Relaxed structures from a DFT study of CoH(PF2)(PF3)2 adsorbed on Al/Co-terminated CoAl(110)

They can include metastable forms and reference structures, such as a clean host or a free molecule. Learned potentials proposed many of the starting structures, and made any amorphous part.

A slab (Al56Co57F8HP3), relaxed in rev-vdW-DF2 with the first 56 atoms held:
125
Lattice="13.9062 0 0 -4.6354 11.472 0 0 0 25" pbc="T T F"
Al 0 0 6
Al 6.953 0 6
Co 4.635 0.819 6
Co 11.589 0.819 6
Al 2.318 1.639 6
Al 9.271 1.639 6
Co 0 2.458 6
Co 6.953 2.458 6
Al 4.635 3.278 6
Al 11.589 3.278 6
Co 2.318 4.097 6
Co 9.271 4.097 6
Al 0 4.917 6
Al 6.953 4.917 6
Co -2.318 5.736 6
Co 4.635 5.736 6
Al 2.318 6.555 6
Al 9.271 6.555 6
Co 0 7.375 6
Co 6.953 7.375 6
Al -2.318 8.194 6
Al 4.635 8.194 6
Co 2.318 9.014 6
Co 9.271 9.014 6
Al 0 9.833 6
Al 6.953 9.833 6
Co -2.318 10.653 6
Co 4.635 10.653 6
Al 3.477 0 8.007
Al 10.43 0 8.007
Co 1.159 0.819 8.007
Co 8.112 0.819 8.007
Al 5.794 1.639 8.007
Al 12.747 1.639 8.007
Co 3.477 2.458 8.007
Co 10.43 2.458 8.007
Al 1.159 3.278 8.007
Al 8.112 3.278 8.007
Co -1.159 4.097 8.007
Co 5.794 4.097 8.007
Al 3.477 4.917 8.007
Al 10.43 4.917 8.007
Co 1.159 5.736 8.007
Co 8.112 5.736 8.007
Al -1.159 6.555 8.007
Al 5.794 6.555 8.007
Co 3.477 7.375 8.007
Co 10.43 7.375 8.007
Al 1.159 8.194 8.007
Al 8.112 8.194 8.007
Co -1.159 9.014 8.007
Co 5.794 9.014 8.007
Al -3.477 9.833 8.007
Al 3.477 9.833 8.007
Co 1.159 10.653 8.007
Co 8.112 10.653 8.007
Al -0.001 0.002 10.014
Al 6.955 0.003 10.009
Co 4.636 0.816 9.995
Co 11.589 0.824 9.993
Al 2.31 1.628 10.001
Al 9.272 1.641 10.017
Co -0.004 2.462 9.993
Co 6.947 2.479 10.017
Al 4.644 3.265 10.021
Al 11.589 3.282 10.011
Co 2.303 4.096 9.984
Co 9.27 4.101 9.998
Al -0.008 4.918 10.027
Al 6.954 4.922 10.021
Co -2.313 5.737 10.001
Co 4.638 5.738 9.982
Al 2.32 6.559 10.019
Al 9.279 6.56 10.016
Co 0.006 7.362 10.001
Co 6.951 7.376 10.004
Al -2.316 8.191 10.005
Al 4.633 8.198 10.025
Co 2.327 8.998 10.012
Co 9.272 9.015 9.993
Al -0.003 9.834 10.013
Al 6.957 9.839 10.01
Co -2.323 10.65 9.99
Co 4.637 10.652 9.998
Co 1.161 0.824 11.936
Co 8.109 0.816 11.936
Co 3.45 2.378 11.921
Co 10.443 2.469 11.936
Co -1.172 4.094 11.945
Co 8.135 5.741 11.931
Co 10.456 7.386 11.94
Co -1.183 9 11.925
Co 5.809 9.048 11.935
Co 1.169 10.666 11.932
Co 8.112 10.659 11.937
Co 5.832 4.133 12.004
Al 3.474 4.793 11.956
Co 1.213 5.795 12.028
Co 3.459 7.337 11.998
Al 10.431 0.022 12.132
Al 5.798 1.644 12.125
Al 12.754 1.635 12.137
Al 1.135 3.289 12.115
Al 8.134 3.265 12.13
Al 10.434 4.929 12.137
Al 5.8 6.609 12.084
Al 1.117 8.245 12.108
Al 8.138 8.207 12.12
Al -3.482 9.844 12.141
Al 3.474 9.832 12.121
Al -1.158 11.429 12.138
Al -1.134 6.551 12.161
H 5.907 5.101 13.394
Co 4.426 5.723 13.924
P 2.266 6.132 13.873
F 1.888 7.517 14.682
F 3.436 2.826 14.908
F 1.58 5.215 15.044
F 4.882 8.711 15.024
P 4.336 4.097 15.212
P 5.192 7.168 15.217
F 5.679 3.322 15.516
F 6.755 7.301 15.462
F 3.872 4.312 16.699
F 4.759 7.09 16.735

A slab (Al56Co57F8HP3), relaxed in rev-vdW-DF2 with the first 56 atoms held:
125
Lattice="13.9062 0 0 -4.6354 11.472 0 0 0 25" pbc="T T F"
Al 0 0 6
Al 6.953 0 6
Co 4.635 0.819 6
Co 11.589 0.819 6
Al 2.318 1.639 6
Al 9.271 1.639 6
Co 0 2.458 6
Co 6.953 2.458 6
Al 4.635 3.278 6
Al 11.589 3.278 6
Co 2.318 4.097 6
Co 9.271 4.097 6
Al 0 4.917 6
Al 6.953 4.917 6
Co -2.318 5.736 6
Co 4.635 5.736 6
Al 2.318 6.555 6
Al 9.271 6.555 6
Co 0 7.375 6
Co 6.953 7.375 6
Al -2.318 8.194 6
Al 4.635 8.194 6
Co 2.318 9.014 6
Co 9.271 9.014 6
Al 0 9.833 6
Al 6.953 9.833 6
Co -2.318 10.653 6
Co 4.635 10.653 6
Al 3.477 0 8.007
Al 10.43 0 8.007
Co 1.159 0.819 8.007
Co 8.112 0.819 8.007
Al 5.794 1.639 8.007
Al 12.747 1.639 8.007
Co 3.477 2.458 8.007
Co 10.43 2.458 8.007
Al 1.159 3.278 8.007
Al 8.112 3.278 8.007
Co -1.159 4.097 8.007
Co 5.794 4.097 8.007
Al 3.477 4.917 8.007
Al 10.43 4.917 8.007
Co 1.159 5.736 8.007
Co 8.112 5.736 8.007
Al -1.159 6.555 8.007
Al 5.794 6.555 8.007
Co 3.477 7.375 8.007
Co 10.43 7.375 8.007
Al 1.159 8.194 8.007
Al 8.112 8.194 8.007
Co -1.159 9.014 8.007
Co 5.794 9.014 8.007
Al -3.477 9.833 8.007
Al 3.477 9.833 8.007
Co 1.159 10.653 8.007
Co 8.112 10.653 8.007
Al 6.954 0.002 10.01
Co 4.635 0.828 9.994
Co 11.588 0.822 9.994
Al 2.317 1.639 10.013
Al 9.263 1.629 10.007
Co -0.019 2.484 10.023
Co 6.948 2.457 9.989
Al 4.631 3.281 10.012
Al 11.578 3.273 10.026
Co 2.312 4.101 9.994
Co 9.264 4.093 9.993
Al 0.005 4.925 10.027
Al 6.94 4.912 10.004
Co -2.307 5.719 10.013
Co 4.633 5.736 9.991
Al 2.326 6.561 10.005
Al 9.265 6.551 10.024
Co 0.005 7.382 9.993
Co 6.954 7.372 9.997
Al -2.312 8.2 10.024
Al 4.638 8.193 10.013
Co 2.323 9.018 9.988
Co 9.285 8.993 10.015
Al 0.009 9.847 10.007
Al 6.956 9.831 10.016
Co 4.637 10.648 9.992
Co -2.314 10.652 9.996
Al -4.634 11.468 10.012
Co 1.156 0.819 11.929
Co 8.107 0.809 11.935
Co 10.401 2.423 11.925
Co 3.473 2.466 11.937
Co 5.783 4.097 11.934
Co 8.054 5.724 11.923
Co 1.198 5.754 11.926
Co 3.478 7.377 11.934
Co 5.795 9.008 11.937
Co -1.129 9.068 11.924
Co 1.169 10.673 11.936
Co 8.114 10.654 11.937
Al -1.122 6.621 12.049
Co 10.43 7.375 11.996
Al 3.481 0.026 12.14
Al 5.79 1.646 12.143
Al 12.751 1.621 12.104
Al 1.17 3.268 12.104
Al 8.077 3.256 12.11
Co -1.185 4.13 12.098
Al 3.488 4.918 12.138
Al 10.356 4.901 12.05
Al 5.774 6.559 12.139
Al 1.187 8.227 12.109
Al 8.111 8.199 12.131
Al -3.479 9.836 12.131
Al 3.48 9.831 12.139
Al 5.79 11.452 12.136
H 10.588 7.154 13.577
Co 11.53 5.821 14.018
P -1.168 4.092 14.161
F 12.155 2.869 15.024
F 0.176 4.213 15.031
F 9.289 3.774 15.15
P 9.963 5.206 15.248
P -1.263 7.096 15.235
F 0.318 7.193 15.17
F -1.574 8.647 15.23
F 8.637 6.065 15.302
F 10.245 5.158 16.8
F -1.361 6.872 16.795

A slab (Al56Co57F8HP3), relaxed in rev-vdW-DF2 with the first 56 atoms held:
125
Lattice="13.9062 0 0 -4.6354 11.472 0 0 0 25" pbc="T T F"
Al 0 0 6
Al 6.953 0 6
Co 4.635 0.819 6
Co 11.589 0.819 6
Al 2.318 1.639 6
Al 9.271 1.639 6
Co 0 2.458 6
Co 6.953 2.458 6
Al 4.635 3.278 6
Al 11.589 3.278 6
Co 2.318 4.097 6
Co 9.271 4.097 6
Al 0 4.917 6
Al 6.953 4.917 6
Co -2.318 5.736 6
Co 4.635 5.736 6
Al 2.318 6.555 6
Al 9.271 6.555 6
Co 0 7.375 6
Co 6.953 7.375 6
Al -2.318 8.194 6
Al 4.635 8.194 6
Co 2.318 9.014 6
Co 9.271 9.014 6
Al 0 9.833 6
Al 6.953 9.833 6
Co -2.318 10.653 6
Co 4.635 10.653 6
Al 3.477 0 8.007
Al 10.43 0 8.007
Co 1.159 0.819 8.007
Co 8.112 0.819 8.007
Al 5.794 1.639 8.007
Al 12.747 1.639 8.007
Co 3.477 2.458 8.007
Co 10.43 2.458 8.007
Al 1.159 3.278 8.007
Al 8.112 3.278 8.007
Co -1.159 4.097 8.007
Co 5.794 4.097 8.007
Al 3.477 4.917 8.007
Al 10.43 4.917 8.007
Co 1.159 5.736 8.007
Co 8.112 5.736 8.007
Al -1.159 6.555 8.007
Al 5.794 6.555 8.007
Co 3.477 7.375 8.007
Co 10.43 7.375 8.007
Al 1.159 8.194 8.007
Al 8.112 8.194 8.007
Co -1.159 9.014 8.007
Co 5.794 9.014 8.007
Al -3.477 9.833 8.007
Al 3.477 9.833 8.007
Co 1.159 10.653 8.007
Co 8.112 10.653 8.007
Al 0.005 0.009 10.027
Co 4.633 0.82 9.991
Co 11.6 0.803 10.012
Al 2.326 1.644 10.005
Al 9.265 1.635 10.024
Co 0.006 2.465 9.993
Co 6.954 2.455 9.997
Al 4.638 3.277 10.013
Al 11.594 3.283 10.023
Co 2.323 4.101 9.988
Co 9.285 4.077 10.014
Al 0.01 4.931 10.007
Al 6.956 4.914 10.016
Co -2.314 5.735 9.996
Co 4.637 5.731 9.992
Al 2.319 6.557 10.01
Al 9.272 6.552 10.012
Co 0 7.383 9.994
Co 6.953 7.377 9.994
Al -2.319 8.195 10.013
Al 4.628 8.184 10.007
Co 2.313 9.012 9.989
Co 9.252 9.04 10.023
Al -0.004 9.836 10.012
Al 6.943 9.829 10.026
Co 4.628 10.648 9.992
Co -2.324 10.656 9.994
Al 2.305 11.468 10.004
Co 1.198 0.837 11.926
Co 8.054 0.807 11.924
Co 3.477 2.46 11.934
Co 5.796 4.091 11.937
Co -1.129 4.151 11.923
Co 8.114 5.738 11.937
Co 1.169 5.757 11.936
Co 3.472 7.365 11.935
Co 10.427 7.375 11.929
Co -1.163 9.022 11.937
Co 5.766 8.979 11.925
Co 1.148 10.653 11.934
Al 12.785 1.704 12.047
Co 10.43 2.459 11.995
Al 5.72 11.457 12.05
Al 3.488 0.001 12.138
Al 5.774 1.642 12.139
Al 1.188 3.311 12.108
Al 8.111 3.282 12.131
Al 3.48 4.915 12.139
Al 10.427 4.92 12.131
Al 5.791 6.536 12.136
Al -1.155 6.582 12.139
Al 1.155 8.201 12.143
Al 8.116 8.177 12.104
Al -3.465 9.824 12.105
Al 3.442 9.811 12.11
Co 8.085 10.686 12.098
H 10.589 2.247 13.576
Co 11.527 0.91 14.016
P 8.094 10.647 14.162
F 7.501 9.426 15.02
F 9.435 10.762 15.037
P 9.955 0.306 15.244
P 12.646 2.185 15.229
F 0.321 2.273 15.164
F 12.343 3.738 15.216
F 4.648 10.344 15.156
F 8.628 1.165 15.278
F 10.225 0.275 16.799
F 12.547 1.969 16.79

A slab (Al56Co57F8HP3), relaxed in rev-vdW-DF2 with the first 56 atoms held:
125
Lattice="13.9062 0 0 -4.6354 11.472 0 0 0 25" pbc="T T F"
Al 0 0 6
Al 6.953 0 6
Co 4.635 0.819 6
Co 11.589 0.819 6
Al 2.318 1.639 6
Al 9.271 1.639 6
Co 0 2.458 6
Co 6.953 2.458 6
Al 4.635 3.278 6
Al 11.589 3.278 6
Co 2.318 4.097 6
Co 9.271 4.097 6
Al 0 4.917 6
Al 6.953 4.917 6
Co -2.318 5.736 6
Co 4.635 5.736 6
Al 2.318 6.555 6
Al 9.271 6.555 6
Co 0 7.375 6
Co 6.953 7.375 6
Al -2.318 8.194 6
Al 4.635 8.194 6
Co 2.318 9.014 6
Co 9.271 9.014 6
Al 0 9.833 6
Al 6.953 9.833 6
Co -2.318 10.653 6
Co 4.635 10.653 6
Al 3.477 0 8.007
Al 10.43 0 8.007
Co 1.159 0.819 8.007
Co 8.112 0.819 8.007
Al 5.794 1.639 8.007
Al 12.747 1.639 8.007
Co 3.477 2.458 8.007
Co 10.43 2.458 8.007
Al 1.159 3.278 8.007
Al 8.112 3.278 8.007
Co -1.159 4.097 8.007
Co 5.794 4.097 8.007
Al 3.477 4.917 8.007
Al 10.43 4.917 8.007
Co 1.159 5.736 8.007
Co 8.112 5.736 8.007
Al -1.159 6.555 8.007
Al 5.794 6.555 8.007
Co 3.477 7.375 8.007
Co 10.43 7.375 8.007
Al 1.159 8.194 8.007
Al 8.112 8.194 8.007
Co -1.159 9.014 8.007
Co 5.794 9.014 8.007
Al -3.477 9.833 8.007
Al 3.477 9.833 8.007
Co 1.159 10.653 8.007
Co 8.112 10.653 8.007
Co 4.634 0.817 9.991
Co 11.574 0.831 10.022
Al 2.32 1.64 10.007
Al 9.276 1.642 10.045
Co 6.967 2.446 10.01
Co 0.003 2.459 9.989
Al 4.637 3.281 10.013
Al 11.596 3.283 10.014
Co 2.319 4.095 9.995
Co 9.277 4.079 10.022
Al 0.003 4.917 10.017
Al 6.953 4.915 10.005
Co -2.314 5.739 9.989
Co 4.632 5.739 9.992
Al 2.316 6.552 10.012
Al 9.267 6.559 10.012
Co 0 7.375 9.993
Co 6.952 7.374 9.988
Al -2.316 8.199 10.009
Al 4.636 8.194 10.014
Co 2.313 9.01 9.991
Co 9.272 9.012 9.992
Al -0.004 9.83 10.015
Al 6.95 9.833 10.006
Co -2.316 10.655 9.995
Co 4.627 10.67 10.01
Al -4.633 11.466 10.013
Al 2.309 11.465 9.996
Co 1.18 0.822 11.932
Co 3.469 2.454 11.935
Co -1.156 4.099 11.939
Co 5.812 4.104 11.926
Co 1.161 5.733 11.94
Co 8.095 5.724 11.925
Co 3.468 7.362 11.937
Co 10.439 7.399 11.933
Co -1.168 9.013 11.939
Co 5.803 9.027 11.927
Co 8.093 10.64 11.926
Co 1.16 10.651 11.921
Co 8.059 0.78 11.986
Al 12.801 1.6 12.075
Al 5.769 1.664 12.093
Co 10.527 2.526 12.094
Al 1.164 3.28 12.133
Al 3.486 4.909 12.132
Al 10.412 4.982 12.074
Al -1.154 6.56 12.131
Al 5.789 6.568 12.128
Al 1.152 8.191 12.128
Al 8.112 8.181 12.128
Al -3.487 9.845 12.133
Al 3.49 9.797 12.095
Al -1.154 11.468 12.133
Al 10.415 0.01 12.188
Al 8.117 3.262 12.187
H 7.816 0.632 13.562
Co 9.106 1.539 14.124
P 10.816 2.731 14.133
F 12.122 2.21 14.919
F 10.78 4.137 14.918
F 7.791 4.244 15.324
F 6.545 10.836 15.331
F 6.309 2.363 15.357
P 7.868 2.661 15.365
F 4.263 10.113 15.374
P 5.091 11.466 15.374
F 9.697 0.247 16.932
F 8.084 2.543 16.925

A slab (Al56Co57F8HP3), relaxed in rev-vdW-DF2 with the first 56 atoms held:
125
Lattice="13.9062 0 0 -4.6354 11.472 0 0 0 25" pbc="T T F"
Al 0 0 6
Al 6.953 0 6
Co 4.635 0.819 6
Co 11.589 0.819 6
Al 2.318 1.639 6
Al 9.271 1.639 6
Co 0 2.458 6
Co 6.953 2.458 6
Al 4.635 3.278 6
Al 11.589 3.278 6
Co 2.318 4.097 6
Co 9.271 4.097 6
Al 0 4.917 6
Al 6.953 4.917 6
Co -2.318 5.736 6
Co 4.635 5.736 6
Al 2.318 6.555 6
Al 9.271 6.555 6
Co 0 7.375 6
Co 6.953 7.375 6
Al -2.318 8.194 6
Al 4.635 8.194 6
Co 2.318 9.014 6
Co 9.271 9.014 6
Al 0 9.833 6
Al 6.953 9.833 6
Co -2.318 10.653 6
Co 4.635 10.653 6
Al 3.477 0 8.007
Al 10.43 0 8.007
Co 1.159 0.819 8.007
Co 8.112 0.819 8.007
Al 5.794 1.639 8.007
Al 12.747 1.639 8.007
Co 3.477 2.458 8.007
Co 10.43 2.458 8.007
Al 1.159 3.278 8.007
Al 8.112 3.278 8.007
Co -1.159 4.097 8.007
Co 5.794 4.097 8.007
Al 3.477 4.917 8.007
Al 10.43 4.917 8.007
Co 1.159 5.736 8.007
Co 8.112 5.736 8.007
Al -1.159 6.555 8.007
Al 5.794 6.555 8.007
Co 3.477 7.375 8.007
Co 10.43 7.375 8.007
Al 1.159 8.194 8.007
Al 8.112 8.194 8.007
Co -1.159 9.014 8.007
Co 5.794 9.014 8.007
Al -3.477 9.833 8.007
Al 3.477 9.833 8.007
Co 1.159 10.653 8.007
Co 8.112 10.653 8.007
Al 0.001 0.003 10.015
Al 6.952 0.004 10.004
Co 4.634 0.816 9.994
Co 11.592 0.822 9.992
Al 2.307 1.625 9.996
Al 9.271 1.643 10.014
Co -0.003 2.463 9.992
Co 6.946 2.479 10.014
Al 4.646 3.262 10.024
Al 11.591 3.283 10.011
Co 2.3 4.092 9.977
Co 9.273 4.098 9.996
Al -0.004 4.92 10.032
Al 6.956 4.919 10.019
Co -2.31 5.739 10.002
Co 4.632 5.736 9.977
Al 2.319 6.559 10.019
Al 9.282 6.556 10.014
Co 0.009 7.365 9.999
Co 6.943 7.397 10.013
Al -2.315 8.192 10.004
Al 4.63 8.199 10.043
Co 2.325 8.999 10.006
Co 9.271 9.017 9.992
Al -0.003 9.835 10.012
Al 6.958 9.841 10.026
Co -2.323 10.649 9.989
Co 4.649 10.635 10.017
Co 1.164 0.822 11.94
Co 8.099 0.819 11.924
Co 3.436 2.362 11.918
Co 10.445 2.472 11.936
Co -1.17 4.097 11.946
Co 8.145 5.734 11.925
Co 10.46 7.383 11.941
Co -1.18 8.997 11.923
Co 1.169 10.671 11.93
Co 8.124 10.664 11.938
Co 5.844 4.131 12.011
Al 3.456 4.753 11.958
Co 1.226 5.803 12.035
Al 5.811 6.591 12.021
Co 3.464 7.328 12.007
Al 10.417 0.044 12.09
Al 5.791 1.648 12.129
Al 12.757 1.643 12.132
Al 1.13 3.285 12.129
Al 8.137 3.262 12.131
Al 10.438 4.929 12.14
Al 8.158 8.184 12.087
Al 1.119 8.252 12.11
Co 5.815 9.047 12.119
Al -3.472 9.84 12.138
Al 3.453 9.838 12.095
Al -1.159 11.423 12.144
Al -1.127 6.551 12.16
H 5.904 5.122 13.38
Co 4.372 5.705 13.789
P 2.276 6.193 13.89
P 5.818 9.055 14.164
F 1.88 7.584 14.682
F 5.789 7.681 14.996
F 7.012 9.705 14.985
F 4.645 9.753 14.978
F 1.57 5.282 15.051
F 3.512 3.063 15.305
P 4.422 4.353 15.363
F 5.783 3.629 15.714
F 4.051 4.823 16.822
